Relaxed surfaces of MnRhP (P-62m)

Miller indices refer to the conventional cell with roughly a = 6.2 Å, c = 3.6 Å. A slab's termination, or an adsorbate's site, needn't be the most stable one. Unless it was free, the lattice is the bulk crystal's, which may come from another functional.

A (20-21) slab (36 Mn, 36 P and 36 Rh atoms), relaxed in r2SCAN:
108
Lattice="6.233 0 0 0 17.9772 0 0 0 27.2886" pbc="T T F"
Rh 1.605 8.705 7.491
P 0 3.696 7.915
Mn 1.108 5.944 7.87
P 3.145 12.689 7.903
Mn 4.279 14.896 7.912
P 6.183 10.151 8.109
P 3.046 1.123 8.22
Mn 3.718 10.023 8.315
Rh 5.37 12.398 8.342
Mn 0.552 0.964 8.359
Rh 2.203 3.356 8.351
P 3.159 7.378 8.434
Rh 5.406 7.846 8.449
P 6.225 16.445 8.378
Rh 2.32 16.88 8.454
Mn 4.416 5.208 8.563
Mn 1.356 14.251 8.56
Rh 4.727 2.439 9.215
Rh 1.622 11.48 9.238
Mn 4.472 17.711 9.878
Mn 1.289 8.724 10.033
P 6.215 6.466 10.094
P 3.148 15.484 10.075
Rh 2.306 6.197 10.34
Rh 5.467 15.204 10.338
Mn 0.536 3.909 10.409
P 3.141 3.919 10.369
Rh 5.497 10.608 10.435
P 0.054 12.916 10.365
Mn 3.679 12.904 10.403
Rh 2.362 1.652 10.501
P 6.22 1.412 10.758
Mn 4.342 8.134 10.827
P 3.123 10.402 10.756
Mn 1.249 17.122 10.818
Rh 4.728 5.358 11.509
Rh 1.64 14.371 11.491
Mn 1.282 11.607 12.141
P 3.137 0.331 12.228
Mn 4.401 2.621 12.163
P 0.014 9.325 12.225
P 3.097 6.817 12.534
P 6.222 15.802 12.545
Rh 5.428 0.111 12.553
Rh 2.294 4.508 12.613
Mn 0.569 6.818 12.556
Rh 2.318 9.12 12.576
Rh 5.423 13.502 12.586
Mn 3.7 15.812 12.556
P -0.001 4.294 12.933
Mn 4.392 11.003 12.943
P 3.125 13.293 12.918
Mn 1.267 2.008 12.972
Rh 4.711 8.252 13.644
Rh 1.59 17.241 13.644
Mn 4.392 5.502 14.345
Mn 1.267 14.497 14.317
P 3.125 3.212 14.37
P 6.232 12.211 14.355
Mn 3.7 0.692 14.732
P 6.222 0.703 14.744
Rh 5.423 3.003 14.702
Rh 2.318 7.384 14.712
Mn 0.569 9.687 14.732
Rh 2.294 11.997 14.675
Rh 5.429 16.394 14.736
P 3.097 9.688 14.754
Mn 1.282 4.898 15.148
P 0.014 7.18 15.064
Mn 4.401 13.884 15.125
P 3.137 16.174 15.06
Rh 1.64 2.134 15.797
Rh 4.728 11.148 15.779
P 3.123 6.103 16.532
Mn 4.342 8.371 16.461
P 6.22 15.093 16.53
Mn 1.249 17.36 16.47
Rh 2.362 14.852 16.787
P 0.054 3.589 16.923
Mn 3.679 3.601 16.885
Rh 5.497 5.897 16.854
Rh 2.306 10.308 16.949
Mn 0.535 12.596 16.88
P 3.141 12.585 16.919
Rh 5.468 1.301 16.951
P 3.148 1.021 17.213
P 6.215 10.039 17.194
Mn 1.289 7.78 17.255
Mn 4.472 16.772 17.41
Rh 1.622 5.025 18.051
Rh 4.727 14.066 18.074
Mn 1.356 2.254 18.729
Mn 4.416 11.296 18.726
Rh 5.406 8.659 18.84
Rh 2.32 17.603 18.835
P 6.225 0.06 18.911
Rh 5.37 4.107 18.946
P 3.158 9.127 18.854
Rh 2.203 13.149 18.938
Mn 0.552 15.541 18.93
Mn 3.718 6.481 18.974
P 3.045 15.382 19.068
P 6.183 6.353 19.179
Mn 4.278 1.609 19.376
P 3.145 3.815 19.385
Mn 1.108 10.561 19.418
P 0 12.809 19.374
Rh 1.604 7.8 19.798

A (20-21) slab (36 Mn, 36 P and 36 Rh atoms), relaxed in r2SCAN with the first 36 atoms held:
108
Lattice="6.233 0 0 0 17.9772 0 0 0 26.6095" pbc="T T F"
Rh 4.765 5.379 11.486
Rh 1.649 14.367 11.486
P 3.116 0.344 12.206
Mn 4.386 2.621 12.165
P 0 9.333 12.206
Mn 1.27 11.609 12.165
Rh 5.432 0.097 12.534
Rh 2.315 9.086 12.534
Rh 2.292 4.521 12.628
Mn 0.577 6.816 12.566
P 3.116 6.81 12.561
Rh 5.409 13.51 12.628
P 0 15.798 12.561
Mn 3.693 15.805 12.566
P 0 4.298 12.925
P 3.116 13.287 12.925
Mn 1.27 2.021 12.964
Mn 4.386 11.009 12.964
Rh 4.719 8.252 13.644
Rh 1.603 17.241 13.644
Mn 4.386 5.495 14.324
Mn 1.27 14.484 14.324
P 3.116 3.218 14.364
P 0 12.206 14.364
P 0 0.706 14.728
Mn 3.693 0.7 14.723
Rh 5.409 2.995 14.661
Mn 0.577 9.688 14.723
P 3.116 9.695 14.728
Rh 2.292 11.983 14.661
Rh 2.315 7.419 14.754
Rh 5.432 16.407 14.754
Mn 1.27 4.895 15.123
P 0 7.172 15.083
Mn 4.386 13.884 15.123
P 3.116 16.16 15.083
Rh 1.616 8.731 7.474
Rh 4.733 17.72 7.474
Mn 1.123 5.979 7.848
Mn 4.239 14.968 7.848
P 0.033 3.729 7.913
P 3.149 12.717 7.913
P 3.076 1.193 8.095
P 6.192 10.181 8.095
Mn 0.609 1.054 8.315
Rh 2.253 3.433 8.348
Mn 3.725 10.043 8.315
Rh 5.369 12.422 8.348
P 3.171 7.42 8.448
Rh 5.423 7.882 8.441
P 0.055 16.409 8.448
Rh 2.306 16.87 8.441
Mn 4.45 5.247 8.553
Mn 1.333 14.235 8.553
Rh 4.74 2.499 9.236
Rh 1.624 11.487 9.236
Mn 1.3 8.735 10.016
Mn 4.416 17.724 10.016
P 0.005 6.49 10.081
P 3.122 15.478 10.081
Rh 2.325 6.184 10.32
Rh 5.442 15.173 10.32
Rh 2.375 1.635 10.434
Mn 0.565 3.914 10.415
P 3.17 3.924 10.382
Rh 5.491 10.624 10.434
P 0.054 12.912 10.382
Mn 3.682 12.903 10.415
P 0.005 1.425 10.758
Mn 4.342 8.134 10.816
P 3.121 10.414 10.758
Mn 1.225 17.122 10.816
Rh 1.629 2.149 15.797
Rh 4.745 11.137 15.797
P 3.1 6.103 16.535
Mn 4.367 8.373 16.47
P 6.216 15.091 16.535
Mn 1.25 17.362 16.47
Rh 5.471 5.844 16.801
Rh 2.354 14.833 16.801
Rh 5.452 1.292 16.922
P 0.029 3.576 16.932
Mn 3.665 3.595 16.881
Rh 2.336 10.281 16.922
Mn 0.549 12.584 16.881
P 3.145 12.564 16.932
P 3.134 1.025 17.211
P 0.018 10.013 17.211
Mn 1.347 7.783 17.417
Mn 4.464 16.771 17.417
Rh 1.611 5.068 18.066
Rh 4.727 14.056 18.066
Mn 1.334 2.268 18.72
Mn 4.451 11.256 18.72
Rh 5.428 8.628 18.839
Rh 2.311 17.616 18.839
P 6.218 0.069 18.901
Mn 3.668 6.558 18.932
P 3.101 9.058 18.901
Mn 0.552 15.546 18.932
Rh 5.334 4.155 18.952
Rh 2.217 13.143 18.952
P 6.163 6.403 19.065
P 3.046 15.392 19.065
Mn 4.277 1.631 19.355
P 3.122 3.833 19.372
Mn 1.16 10.619 19.355
P 0.006 12.822 19.372

A (10-10) slab (24 Mn, 24 P and 24 Rh atoms), relaxed in r2SCAN:
72
Lattice="6.233 0 0 0 14.3746 0 0 0 24.1367" pbc="T T F"
Mn 4.6 1.758 7.257
Mn 4.6 5.429 7.257
Mn 4.6 8.945 7.257
Mn 4.6 12.617 7.257
P 0.008 0 7.462
P 0.018 3.594 7.521
P 0.008 7.187 7.462
P 0.018 10.781 7.521
Rh 2.299 0 8.022
Rh 2.298 3.594 8.032
Rh 2.299 7.187 8.022
Rh 2.298 10.781 8.032
Mn 0.552 1.781 9.289
P 3.066 1.795 9.275
Mn 0.552 5.406 9.289
P 3.066 5.392 9.275
Mn 0.552 8.969 9.289
P 3.066 8.983 9.275
Mn 0.552 12.593 9.289
P 3.066 12.579 9.275
Rh 4.674 0 9.429
Rh 4.709 3.594 9.397
Rh 4.674 7.187 9.429
Rh 4.709 10.781 9.397
Rh 2.291 0 10.782
Rh 2.297 3.594 10.826
Rh 2.291 7.187 10.782
Rh 2.297 10.781 10.826
P 6.204 0 11.164
P 6.222 3.594 11.15
P 6.204 7.187 11.164
P 6.222 10.781 11.15
Mn 4.326 1.792 11.564
Mn 4.326 5.395 11.564
Mn 4.326 8.98 11.564
Mn 4.326 12.582 11.564
Mn 1.21 1.792 12.573
Mn 1.21 5.395 12.573
Mn 1.21 8.98 12.573
Mn 1.21 12.582 12.573
P 3.087 0 12.973
P 3.106 3.594 12.987
P 3.087 7.187 12.973
P 3.106 10.781 12.987
Rh 5.413 3.594 13.311
Rh 5.413 10.781 13.311
Rh 5.407 0 13.355
Rh 5.407 7.187 13.355
Rh 1.558 0 14.708
Rh 1.593 3.594 14.74
Rh 1.558 7.187 14.708
Rh 1.593 10.781 14.74
Mn 3.668 1.781 14.848
Mn 3.668 5.406 14.848
Mn 3.668 8.969 14.848
Mn 3.668 12.593 14.848
P 6.182 1.795 14.862
P 6.182 5.392 14.862
P 6.182 8.983 14.862
P 6.182 12.579 14.862
Rh 5.416 0 16.114
Rh 5.414 3.594 16.104
Rh 5.416 7.187 16.114
Rh 5.414 10.781 16.104
P 3.135 3.594 16.615
P 3.135 10.781 16.615
P 3.125 0 16.675
P 3.125 7.187 16.675
Mn 1.484 1.758 16.879
Mn 1.484 5.429 16.879
Mn 1.484 8.945 16.879
Mn 1.484 12.617 16.879

A (0001) slab (12 Mn, 12 P and 12 Rh atoms, net moment 2.6 μB), relaxed in r2SCAN with the first 18 atoms held:
36
Lattice="6.233 0 0 -3.1165 5.3979 0 0 0 26.9186" pbc="T T F"
P 0 0 10.757
Mn 3.693 0 10.765
Mn 1.27 2.199 10.765
Mn -1.847 3.199 10.765
Rh 1.603 0 12.561
Rh -0.801 1.388 12.561
P 3.116 1.799 12.561
P 0 3.599 12.561
Rh 2.315 4.01 12.561
P 0 0 14.365
Mn 3.693 0 14.357
Mn 1.27 2.199 14.357
Mn -1.847 3.199 14.357
Rh 1.649 0 16.155
Rh -0.824 1.428 16.155
P 3.116 1.799 16.155
P 0 3.599 16.155
Rh 2.292 3.97 16.155
P 0 0 6.914
Mn 3.849 0 7.314
Mn 1.192 2.064 7.314
Mn -1.925 3.334 7.314
P 3.116 1.799 8.926
P 0 3.599 8.926
Rh 1.66 0 9.01
Rh -0.83 1.438 9.01
Rh 2.286 3.96 9.01
P 0 0 18.003
Mn 3.682 0 17.986
Mn 1.275 2.209 17.986
Mn -1.841 3.189 17.986
Rh 1.65 0 19.609
Rh -0.825 1.429 19.609
Rh 2.292 3.969 19.609
P 3.116 1.799 19.783
P 0 3.599 19.783
